Relaxed crystal structures

AuIn (P63/mmc), relaxed in r2SCAN:
{"group": "P6_3/mmc", "cell": {"a": 4.28, "c": 5.634}, "sites": [["Au", "2a", 0, 0, 0], ["In", "2c", "1/3", "2/3", 0.25]]}

Au3In (Pmmn), relaxed in r2SCAN:
{"group": "Pmmn", "origin": 1, "cell": {"a": 6.002, "b": 4.73, "c": 5.186}, "sites": [["In", "2a", 0, 0, 0.6702], ["Au", "2b", 0, 0.5, 0.3374], ["Au", "4f", 0.2517, 0, 0.1658]]}

Au3In2 (P-3m1), relaxed in r2SCAN:
{"group": "P-3m1", "cell": {"a": 4.616, "c": 5.748}, "sites": [["Au", "1a", 0, 0, 0], ["Au", "2d", "1/3", "2/3", 0.8057], ["In", "2d", "1/3", "2/3", 0.3214]]}

Au3In (Pm-3m), relaxed in r2SCAN:
{"group": "Pm-3m", "cell": {"a": 4.19}, "sites": [["In", "1a", 0, 0, 0], ["Au", "3c", 0, 0.5, 0.5]]}

LaAu2In (Fm-3m), relaxed in r2SCAN:
{"group": "Fm-3m", "cell": {"a": 7.201}, "sites": [["La", "4a", 0, 0, 0], ["In", "4b", 0.5, 0.5, 0.5], ["Au", "8c", 0.25, 0.25, 0.25]]}

CeAu2In (Fm-3m), relaxed in r2SCAN:
{"group": "Fm-3m", "cell": {"a": 7.119}, "sites": [["Ce", "4a", 0, 0, 0], ["In", "4b", 0.5, 0.5, 0.5], ["Au", "8c", 0.25, 0.25, 0.25]]}

Au2In (Pnma), relaxed in r2SCAN:
{"group": "Pnma", "cell": {"a": 5.658, "b": 4.41, "c": 9.384}, "sites": [["In", "4c", 0.3871, 0.25, 0.1344], ["Au", "4c", 0.8374, 0.25, 0.0062], ["Au", "4c", 0.7447, 0.25, 0.6967]]}

Ag2In (Pnma), no spin, relaxed in r2SCAN:
{"group": "Pnma", "cell": {"a": 5.962, "b": 4.274, "c": 8.895}, "sites": [["In", "4c", 0.3593, 0.25, 0.0901], ["Ag", "4c", 0.8711, 0.25, 0.08], ["Ag", "4c", 0.884, 0.25, 0.7458]]}

Au3In (I4/mmm), relaxed in r2SCAN:
{"group": "I4/mmm", "cell": {"a": 4.148, "c": 8.543}, "sites": [["In", "2a", 0, 0, 0], ["Au", "2b", 0, 0, 0.5], ["Au", "4d", 0, 0.5, 0.25]]}

Au3In (P63/mmc), relaxed in r2SCAN:
{"group": "P6_3/mmc", "cell": {"a": 6.057, "c": 4.647}, "sites": [["In", "2c", "1/3", "2/3", 0.25], ["Au", "6h", 0.8338, 0.6676, 0.25]]}

Au3In (R-3m), relaxed in r2SCAN:
{"group": "R-3m", "cell": {"a": 5.942, "c": 21.643}, "sites": [["In", "3a", 0, 0, 0], ["In", "6c", 0, 0, 0.2189], ["Au", "9e", 0.5, 0, 0], ["Au", "18h", 0.4984, 0.5016, 0.2234]]}
